Relaxed structures: Pnma Ca3AsN(100) on I41/amd ScVO4(101)

1 cell of Ca3AsN(100) on 2 of ScVO4(101), with [001] along [010]; the film is strained by +1.1% and −3.9% in the plane and +0.8% along its normal. The learned potential PET-MAD placed the film on the substrate, for up to three pairs of terminations. DFT then relaxed up to 6 Å on each side of the interface, with the rest of the substrate held and the rest of the film rigid, and the same atoms of each slab alone.

The interface (14 As, 42 Ca, 14 N, 64 O, 16 Sc and 16 V atoms), relaxed in r2SCAN+rVV10:
166
Lattice="-4.0377 5.4402 0 -7.3299 -5.4402 0 0 0 53.76" pbc="T T F"
O -7.446 -3.023 6.583
O -9.096 -0.81 6.586
O -3.412 -0.81 6.586
O -5.799 2.417 6.583
Sc -6.025 -4.469 6.828
Sc -4.379 0.971 6.828
O -6.094 -0.301 7.097
O -0.411 -0.301 7.097
O -8.496 2.129 7.281
O -2.812 2.129 7.281
V -8.761 -2.283 7.351
V -3.078 -2.283 7.351
V -5.992 -0.227 8.743
V -0.309 -0.227 8.743
O -6.231 -4.625 8.834
O -4.585 0.815 8.834
O -8.622 -2.18 9.082
O -2.938 -2.18 9.082
O -5.814 -1.741 9.495
O -7.388 0.384 9.497
O -1.704 0.384 9.497
O -4.168 3.7 9.495
Sc -4.721 -3.502 9.808
Sc -3.075 1.938 9.808
Sc -7.65 -1.459 10.91
Sc -1.967 -1.459 10.91
O -6.631 -3.28 11.281
O -9.098 0.042 11.281
O -3.414 0.042 11.281
O -4.985 2.161 11.281
O -3.779 -2.805 11.511
O -2.133 2.635 11.511
O -6.151 -0.347 11.998
O -0.468 -0.347 11.998
V -6.429 -4.772 12.064
V -4.783 0.668 12.064
V -9.271 -2.663 13.199
V -3.587 -2.663 13.199
O -7.903 -1.647 13.265
O -2.219 -1.647 13.265
O -6.237 -4.629 13.752
O -4.591 0.811 13.752
O -4.955 -2.048 14.01
O -7.433 1.29 14.01
O -1.75 1.29 14.01
O -3.309 3.392 14.01
Sc -6.429 -0.553 14.334
Sc -0.746 -0.553 14.334
Sc -5.234 -3.884 15.469
Sc -3.587 1.556 15.469
O -6.707 -2.389 15.793
O -8.267 -0.288 15.793
O -2.583 -0.288 15.793
O -5.061 3.051 15.793
O -7.071 -5.248 16.051
O -5.425 0.192 16.051
O -3.76 -2.79 16.538
O -2.114 2.65 16.538
V -8.075 -1.775 16.604
V -2.392 -1.775 16.604
V -6.88 -5.106 17.739
V -5.234 0.334 17.739
O -5.511 -4.091 17.805
O -3.865 1.35 17.805
O -7.927 -1.653 18.31
O -2.244 -1.656 18.315
O -5.058 -1.167 18.512
O -0.938 0.933 18.548
O -6.61 0.954 18.525
O -3.449 4.274 18.563
Sc -4.011 -2.962 18.864
Sc -2.403 2.435 18.852
Sc -1.23 -0.854 19.918
Sc -6.905 -0.871 19.963
O -5.902 -2.7 20.269
O -8.337 0.652 20.26
O -2.695 0.643 20.408
O -4.361 2.739 20.515
O -8.898 -2.283 20.631
O -3.019 -2.094 20.721
V -5.688 -4.193 21.021
O -5.408 0.163 20.952
O -7.075 -5.22 21.055
V -4.11 1.201 21.212
V -8.67 -2.145 22.303
O -7.283 -1.142 22.288
V -2.84 -2.056 22.415
O -5.455 -4.043 22.706
O -1.495 -1.028 22.903
O -4.008 1.183 22.951
O -6.538 1.84 23.067
Sc -7.079 -5.188 23.235
O -8.375 -3.583 23.191
O -4.211 -1.543 23.289
O -9.937 -1.448 23.26
Sc -5.884 -0.205 23.477
Ca -4.589 2.82 24.509
Ca -2.612 0.375 24.554
Ca -8.223 1.707 24.602
N -6.74 -0.233 25.26
Ca -8.611 -1.848 25.472
As -6.659 -4.768 25.91
N -2.979 2.151 25.921
As -2.741 -1.888 26.39
Ca -5.522 -1.856 27.309
Ca -1.933 0.861 27.543
Ca -7.203 0.921 27.605
Ca -4.039 3.337 27.652
As -8.366 -1.817 29.087
Ca -10.259 0.644 29.059
N -4.57 -3.206 29.165
Ca -2.883 -1.652 29.318
N -0.895 -0.485 29.305
As -4.741 0.849 29.451
Ca -5.806 -1.847 30.742
Ca -1.83 1.102 30.743
Ca -7.514 1.105 31.063
Ca -4.16 3.593 31.061
As -6.372 -4.592 32.504
Ca -4.544 0.608 32.546
Ca -8.579 -1.614 32.625
N -6.563 -0.501 32.587
N -2.899 2.22 32.587
As -2.719 -1.85 32.672
Ca -5.618 -2.104 34.116
Ca -1.639 0.851 34.117
Ca -7.325 0.849 34.428
Ca -3.974 3.337 34.426
As -8.405 -1.852 35.872
Ca -2.896 -1.613 35.914
N -4.546 -3.22 35.958
N -0.88 -0.5 35.957
Ca -10.228 0.608 35.993
As -4.728 0.849 36.04
Ca -5.806 -1.847 37.482
Ca -1.83 1.102 37.484
Ca -7.514 1.105 37.803
Ca -4.16 3.593 37.802
As -6.372 -4.592 39.244
N -6.563 -0.501 39.328
Ca -4.544 0.608 39.286
N -2.899 2.22 39.328
As -2.719 -1.85 39.412
Ca -8.579 -1.614 39.365
Ca -5.618 -2.104 40.856
Ca -1.639 0.851 40.857
Ca -7.325 0.849 41.169
Ca -3.974 3.337 41.166
As -8.415 -1.836 42.529
Ca -10.225 0.604 42.647
N -4.543 -3.239 42.666
Ca -2.875 -1.642 42.721
N -0.863 -0.508 42.664
As -4.756 0.889 42.798
Ca -5.839 -1.817 44.141
Ca -1.852 1.143 44.14
Ca -7.597 1.043 44.569
Ca -4.08 3.655 44.569
As -6.383 -4.572 45.782
As -2.778 -1.778 45.854
N -6.484 -0.705 46.119
Ca -4.776 0.918 46.102
N -2.729 2.083 46.117
Ca -8.659 -1.509 46.385
Ca -5.321 -2.254 47.208
Ca -1.585 0.518 47.205

The strained slab of Pnma Ca3AsN(100) alone (14 As, 42 Ca and 14 N atoms), relaxed in r2SCAN+rVV10:
70
Lattice="-4.0377 5.4402 0 -7.3299 -5.4402 0 0 0 35.84" pbc="T T F"
Ca -7.835 1.273 6.67
Ca -4.237 3.944 6.669
Ca -4.478 0.509 7.512
N -6.66 -0.286 7.747
N -3.084 2.368 7.746
Ca -8.358 -1.921 7.774
As -6.326 -4.659 7.987
As -2.709 -1.873 8.07
Ca -5.535 -2.054 9.306
Ca -1.718 0.779 9.307
Ca -7.294 0.806 9.731
Ca -3.947 3.291 9.73
As -8.376 -1.897 11.049
N -4.547 -3.21 11.185
Ca -2.902 -1.615 11.224
N -0.898 -0.502 11.184
Ca -10.256 0.636 11.157
As -4.711 0.823 11.316
Ca -5.811 -1.849 12.702
Ca -1.835 1.101 12.704
Ca -7.519 1.103 13.023
Ca -4.165 3.591 13.022
As -6.377 -4.594 14.465
N -6.568 -0.502 14.548
Ca -4.549 0.607 14.507
N -2.904 2.218 14.548
As -2.724 -1.852 14.633
Ca -8.584 -1.615 14.585
Ca -5.623 -2.105 16.077
Ca -1.645 0.85 16.078
Ca -7.331 0.847 16.389
Ca -3.979 3.336 16.387
As -8.41 -1.853 17.833
N -4.551 -3.221 17.919
Ca -2.901 -1.615 17.875
N -0.886 -0.501 17.918
Ca -10.233 0.606 17.954
As -4.733 0.848 18.001
Ca -5.811 -1.849 19.443
Ca -1.835 1.101 19.444
Ca -7.519 1.103 19.764
Ca -4.165 3.591 19.762
As -6.377 -4.594 21.205
Ca -4.549 0.607 21.247
Ca -8.584 -1.615 21.326
N -6.568 -0.502 21.288
N -2.904 2.218 21.288
As -2.724 -1.852 21.373
Ca -5.623 -2.105 22.817
Ca -1.645 0.85 22.818
Ca -7.331 0.847 23.129
Ca -3.979 3.336 23.127
As -8.421 -1.837 24.489
N -4.548 -3.24 24.626
N -0.868 -0.509 24.625
Ca -10.231 0.602 24.607
Ca -2.88 -1.644 24.681
As -4.761 0.887 24.759
Ca -5.844 -1.818 26.102
Ca -1.857 1.141 26.101
Ca -7.602 1.042 26.53
Ca -4.085 3.653 26.53
As -6.389 -4.574 27.742
As -2.783 -1.78 27.815
N -6.49 -0.706 28.08
Ca -4.781 0.917 28.062
N -2.734 2.082 28.078
Ca -8.664 -1.51 28.346
Ca -5.326 -2.255 29.168
Ca -1.591 0.516 29.166

The interface (14 As, 42 Ca, 14 N, 64 O, 16 Sc and 16 V atoms), relaxed in r2SCAN+rVV10:
166
Lattice="-4.0377 5.4402 0 -7.3299 -5.4402 0 0 0 53.76" pbc="T T F"
O -7.446 -3.023 6.55
O -5.799 2.417 6.55
O -9.096 -0.81 6.553
O -3.412 -0.81 6.553
Sc -6.025 -4.469 6.795
Sc -4.379 0.971 6.795
O -6.094 -0.301 7.064
O -0.411 -0.301 7.064
O -8.496 2.129 7.248
O -2.812 2.129 7.248
V -8.761 -2.283 7.318
V -3.078 -2.283 7.318
V -5.992 -0.227 8.71
V -0.309 -0.227 8.71
O -6.231 -4.625 8.801
O -4.585 0.815 8.801
O -8.622 -2.18 9.049
O -2.938 -2.18 9.049
O -5.814 -1.741 9.463
O -7.388 0.384 9.464
O -1.704 0.384 9.464
O -4.168 3.7 9.463
Sc -4.721 -3.502 9.775
Sc -3.075 1.938 9.775
Sc -7.65 -1.459 10.877
Sc -1.967 -1.459 10.877
O -6.631 -3.28 11.248
O -9.098 0.042 11.248
O -3.414 0.042 11.248
O -4.985 2.161 11.248
O -3.779 -2.805 11.478
O -2.133 2.635 11.478
V -6.429 -4.772 12.031
O -6.151 -0.347 11.965
O -0.468 -0.347 11.965
V -4.783 0.668 12.031
V -9.271 -2.663 13.166
V -3.587 -2.663 13.166
O -7.903 -1.647 13.232
O -2.219 -1.647 13.232
O -6.237 -4.629 13.719
O -4.591 0.811 13.719
O -4.955 -2.048 13.977
O -7.433 1.29 13.977
O -1.75 1.29 13.977
O -3.309 3.392 13.977
Sc -6.429 -0.553 14.301
Sc -0.746 -0.553 14.301
Sc -5.234 -3.884 15.436
Sc -3.587 1.556 15.436
O -6.707 -2.389 15.76
O -8.267 -0.288 15.76
O -2.583 -0.288 15.76
O -5.061 3.051 15.76
O -7.071 -5.248 16.018
O -5.425 0.192 16.018
O -3.76 -2.79 16.505
O -2.114 2.65 16.505
V -8.075 -1.775 16.571
V -2.392 -1.775 16.571
V -6.88 -5.106 17.706
V -5.234 0.334 17.706
O -5.511 -4.091 17.772
O -3.865 1.35 17.772
O -7.929 -1.655 18.282
O -2.244 -1.651 18.276
O -5.097 -1.166 18.53
O -6.622 0.934 18.514
O -0.928 0.955 18.492
O -3.412 4.274 18.48
Sc -4.049 -3.004 18.819
Sc -2.365 2.479 18.831
Sc -1.228 -0.864 19.931
Sc -6.92 -0.847 19.885
O -2.656 0.661 20.227
O -4.264 2.746 20.237
O -8.384 0.653 20.375
O -6.015 -2.694 20.488
O -3.217 -2.27 20.596
O -8.71 -2.084 20.687
O -11.097 0.169 20.919
O -5.433 0.225 21.021
V -4.047 1.254 20.988
V -5.763 -4.231 21.18
V -2.994 -2.136 22.27
O -1.606 -1.133 22.26
V -8.533 -2.046 22.382
O -3.816 1.405 22.673
O -7.189 -1.018 22.87
O -9.702 1.191 22.919
O -8.193 -3.59 23.036
O -4.261 -1.439 23.227
Sc -5.441 0.26 23.199
O -6.739 1.864 23.152
O -9.906 -1.535 23.252
Sc -4.247 5.246 23.448
Ca -6.251 -2.611 24.476
Ca -8.298 0.396 24.519
Ca -2.55 1.722 24.569
N -1.063 -0.219 25.232
Ca -2.945 -1.825 25.442
N -4.639 -3.27 25.888
As -5.027 0.69 25.875
As -8.44 -1.867 26.354
Ca -3.892 3.621 27.265
Ca -7.636 0.883 27.509
Ca -5.701 -2.078 27.618
Ca -1.542 0.947 27.577
Ca -4.597 0.675 29.023
As -2.701 -1.79 29.052
N -2.942 2.26 29.131
Ca -8.586 -1.625 29.283
N -6.598 -0.459 29.271
As -6.406 -4.566 29.416
Ca -7.533 1.131 30.707
Ca -4.178 3.62 30.708
Ca -5.827 -1.82 31.028
Ca -1.849 1.131 31.026
Ca -10.249 0.634 32.511
As -4.742 0.877 32.469
N -4.565 -3.195 32.552
As -8.425 -1.825 32.637
Ca -2.916 -1.587 32.59
N -0.901 -0.474 32.552
Ca -7.342 0.877 34.081
Ca -3.993 3.364 34.082
Ca -5.636 -2.074 34.394
Ca -1.659 0.879 34.391
As -2.739 -1.823 35.837
Ca -8.6 -1.587 35.879
N -6.584 -0.473 35.924
N -2.92 2.247 35.922
As -6.389 -4.56 36.006
Ca -4.565 0.634 35.959
Ca -7.533 1.131 37.447
Ca -4.178 3.62 37.449
Ca -5.827 -1.82 37.768
Ca -1.849 1.131 37.767
As -4.742 0.877 39.21
N -4.565 -3.195 39.293
Ca -2.916 -1.587 39.33
N -0.901 -0.474 39.293
Ca -10.249 0.634 39.251
As -8.425 -1.825 39.377
Ca -7.342 0.877 40.822
Ca -3.993 3.364 40.822
Ca -5.636 -2.074 41.134
Ca -1.659 0.879 41.131
As -2.761 -1.867 42.604
Ca -8.596 -1.588 42.626
N -6.582 -0.466 42.613
N -2.888 2.213 42.621
As -6.394 -4.581 42.716
Ca -4.57 0.658 42.674
Ca -4.122 3.632 44.101
Ca -5.689 -1.965 44.224
Ca -7.469 0.962 44.392
Ca -1.829 1.06 44.56
As -8.453 -1.728 45.781
As -4.723 0.858 45.765
N -4.793 -2.89 46.134
Ca -2.835 -1.671 46.125
Ca -10.27 0.742 46.14
N -4.753 4.717 46.074
Ca -5.974 -1.365 47.242
Ca -3.647 3.137 47.185

The strained slab of Pnma Ca3AsN(100) alone (14 As, 42 Ca and 14 N atoms), relaxed in r2SCAN+rVV10:
70
Lattice="-4.0377 5.4402 0 -7.3299 -5.4402 0 0 0 35.84" pbc="T T F"
Ca -5.913 -1.46 6.636
Ca -2.179 1.31 6.636
Ca -10.188 0.542 7.475
N -4.761 -3.037 7.714
Ca -2.709 -1.877 7.747
N -1.003 -0.25 7.714
As -8.422 -1.837 8.038
As -4.706 0.815 7.953
Ca -7.428 0.815 9.274
Ca -3.919 3.42 9.273
Ca -5.626 -2.117 9.698
Ca -1.635 0.845 9.698
As -2.72 -1.862 11.016
Ca -4.598 0.668 11.123
Ca -8.616 -1.577 11.192
N -6.61 -0.468 11.152
N -2.929 2.265 11.152
As -6.386 -4.582 11.287
Ca -7.547 1.136 12.67
Ca -4.192 3.625 12.672
Ca -5.841 -1.814 12.992
Ca -1.863 1.136 12.99
As -4.756 0.883 14.433
N -4.579 -3.19 14.516
N -0.914 -0.468 14.516
Ca -10.263 0.639 14.475
As -8.439 -1.819 14.601
Ca -2.93 -1.582 14.554
Ca -7.356 0.882 16.045
Ca -4.007 3.37 16.046
Ca -5.65 -2.069 16.357
Ca -1.672 0.884 16.355
As -2.753 -1.818 17.801
Ca -8.614 -1.581 17.843
N -6.598 -0.467 17.887
Ca -4.579 0.639 17.922
N -2.933 2.252 17.886
As -6.402 -4.555 17.969
Ca -7.547 1.136 19.411
Ca -4.192 3.625 19.412
Ca -5.841 -1.814 19.732
Ca -1.863 1.136 19.73
Ca -10.263 0.639 21.215
As -4.756 0.883 21.173
N -4.579 -3.19 21.256
As -8.439 -1.819 21.341
Ca -2.93 -1.582 21.294
N -0.914 -0.468 21.256
Ca -7.356 0.882 22.785
Ca -4.007 3.37 22.786
Ca -5.65 -2.069 23.098
Ca -1.672 0.884 23.095
As -2.775 -1.861 24.568
Ca -8.61 -1.583 24.589
N -6.596 -0.461 24.576
Ca -4.584 0.664 24.637
N -2.902 2.218 24.585
As -6.408 -4.575 24.679
Ca -4.136 3.637 26.064
Ca -5.703 -1.96 26.188
Ca -7.483 0.968 26.355
Ca -1.843 1.066 26.524
As -8.467 -1.723 27.744
As -4.737 0.864 27.728
N -4.767 4.722 28.037
N -4.807 -2.885 28.097
Ca -2.849 -1.665 28.089
Ca -10.284 0.748 28.104
Ca -3.661 3.143 29.149
Ca -5.988 -1.36 29.205
